Relaxed structures: Al0.1875Ga0.8125N/GaN on Al0.5Ga0.5N(0001)

Each layer is strained to the substrate's lattice, and an alloy is one quasirandom cell.

A superlattice of the two layers (Al6Ga42N48), relaxed in r2SCAN:
96
Lattice="6.284 0 0 -3.142 5.4421 0 0 0 31.1364" pbc="T T T"
N 1.573 0.945 0.681
N 4.711 0.945 0.681
N 0 3.589 0.66
N 3.142 3.586 0.651
Al 0 1.811 1.278
Al 3.142 1.814 1.288
Ga -1.574 4.533 1.295
Ga 1.574 4.533 1.295
N 0 1.814 3.163
N 3.142 1.855 3.184
N -1.606 4.514 3.243
N 1.606 4.514 3.243
Ga 1.571 0.913 3.848
Ga 4.713 0.913 3.848
Ga 0 3.62 3.86
Al 3.142 3.619 3.854
N 3.142 3.624 5.748
N 1.571 0.909 5.796
N 4.713 0.909 5.796
N 0 3.625 5.806
Ga 3.142 1.818 6.446
Ga -1.578 4.533 6.444
Ga 1.578 4.533 6.444
Ga 0 1.811 6.458
N 0 1.811 8.405
N 3.142 1.813 8.394
N -1.573 4.538 8.4
N 1.573 4.538 8.4
Ga 1.573 0.909 9.066
Ga 4.711 0.909 9.066
Ga 0 3.628 9.053
Ga 3.142 3.625 9.056
N 1.574 0.946 11.028
N 4.71 0.946 11.028
N 0 3.59 11.005
N 3.142 3.587 11.001
Al 0 1.812 11.624
Al 3.142 1.815 11.635
Ga -1.573 4.534 11.64
Ga 1.573 4.534 11.64
N 0 1.814 13.509
N 3.142 1.856 13.53
N -1.606 4.515 13.589
N 1.606 4.515 13.589
Ga 1.571 0.915 14.197
Ga 4.712 0.915 14.197
Ga 0 3.621 14.207
Al 3.142 3.62 14.197
N 1.571 0.91 16.144
N 4.713 0.91 16.144
N 3.142 3.625 16.092
N 0 3.625 16.15
Ga 0 1.813 16.806
Ga 3.142 1.822 16.796
Ga -1.579 4.532 16.789
Ga 1.579 4.532 16.789
N 3.142 1.817 18.747
N -1.574 4.535 18.743
N 1.574 4.535 18.743
N 0 1.814 18.753
Ga 1.572 0.906 19.405
Ga 4.712 0.906 19.405
Ga 0 3.63 19.402
Ga 3.142 3.629 19.409
N 1.572 0.907 21.356
N 4.712 0.907 21.356
N 0 3.63 21.354
N 3.142 3.629 21.359
Ga 0 1.815 22.013
Ga 3.142 1.814 22.016
Ga -1.57 4.535 22.016
Ga 1.57 4.535 22.016
N 0 1.815 23.965
N 3.142 1.815 23.968
N -1.571 4.535 23.968
N 1.571 4.535 23.968
Ga 1.57 0.908 24.626
Ga 4.713 0.908 24.626
Ga 0 3.629 24.629
Ga 3.142 3.629 24.629
N 1.571 0.908 26.577
N 4.713 0.908 26.577
N 0 3.629 26.581
N 3.142 3.629 26.582
Ga 0 1.813 27.238
Ga 3.142 1.813 27.236
Ga -1.571 4.537 27.24
Ga 1.571 4.537 27.24
N 0 1.811 29.189
N 3.142 1.811 29.185
N -1.571 4.538 29.194
N 1.571 4.538 29.194
Ga 0 3.626 29.848
Ga 3.142 3.625 29.844
Ga 1.572 0.91 29.856
Ga 4.712 0.91 29.856

A superlattice of the two layers (Al4Ga44N48), relaxed in r2SCAN:
96
Lattice="6.284 0 0 -3.142 5.4421 0 0 0 31.1364" pbc="T T T"
N 0 1.815 0.63
N 3.142 1.855 0.65
N -1.606 4.515 0.651
N 1.606 4.515 0.651
Ga 1.572 0.906 1.284
Ga 4.712 0.906 1.284
Ga 0 3.63 1.286
Al 3.142 3.629 1.278
N 1.571 0.907 3.227
N 4.713 0.907 3.227
N 0 3.629 3.232
N 3.142 3.63 3.172
Ga 0 1.813 3.882
Ga 3.142 1.822 3.869
Ga -1.578 4.533 3.875
Ga 1.578 4.533 3.875
N 0 1.812 5.826
N 3.142 1.815 5.814
N -1.573 4.537 5.825
N 1.573 4.537 5.825
Ga 1.573 0.91 6.485
Ga 4.711 0.91 6.485
Ga 0 3.628 6.477
Ga 3.142 3.625 6.478
N 1.574 0.946 8.443
N 4.71 0.946 8.443
N 0 3.59 8.424
N 3.142 3.587 8.418
Al 0 1.811 9.039
Al 3.142 1.815 9.049
Ga -1.573 4.534 9.056
Ga 1.573 4.534 9.056
N 0 1.813 10.921
N 3.142 1.855 10.941
N -1.606 4.515 11
N 1.606 4.515 11
Ga 1.572 0.914 11.606
Ga 4.712 0.914 11.606
Ga 0 3.621 11.615
Al 3.142 3.62 11.608
N 3.142 3.624 13.498
N 1.571 0.91 13.551
N 4.713 0.91 13.551
N 0 3.624 13.557
Ga 0 1.812 14.21
Ga 3.142 1.821 14.2
Ga -1.578 4.531 14.193
Ga 1.578 4.531 14.193
N 3.142 1.816 16.147
N -1.574 4.534 16.142
N 1.574 4.534 16.142
N 0 1.813 16.153
Ga 1.572 0.905 16.803
Ga 4.712 0.905 16.803
Ga 0 3.629 16.8
Ga 3.142 3.628 16.806
N 1.572 0.906 18.75
N 4.712 0.906 18.75
N 0 3.629 18.748
N 3.142 3.628 18.752
Ga 0 1.814 19.405
Ga 3.142 1.814 19.407
Ga -1.571 4.535 19.408
Ga 1.571 4.535 19.408
N 0 1.814 21.352
N 3.142 1.814 21.354
N -1.571 4.535 21.354
N 1.571 4.535 21.354
Ga 1.571 0.907 22.011
Ga 4.713 0.907 22.011
Ga 0 3.628 22.011
Ga 3.142 3.628 22.011
N 1.57 0.907 23.959
N 4.714 0.907 23.959
N 0 3.627 23.959
N 3.142 3.628 23.959
Ga 0 1.814 24.619
Ga 3.142 1.814 24.616
Ga -1.571 4.535 24.616
Ga 1.571 4.535 24.616
N 0 1.814 26.568
N 3.142 1.813 26.564
N -1.57 4.536 26.564
N 1.57 4.536 26.564
Ga 1.572 0.906 27.225
Ga 4.712 0.906 27.225
Ga 0 3.63 27.225
Ga 3.142 3.628 27.219
N 1.573 0.906 29.175
N 4.711 0.906 29.175
N 0 3.631 29.174
N 3.142 3.628 29.165
Ga 0 1.815 29.824
Ga 3.142 1.818 29.834
Ga -1.574 4.533 29.833
Ga 1.574 4.533 29.833
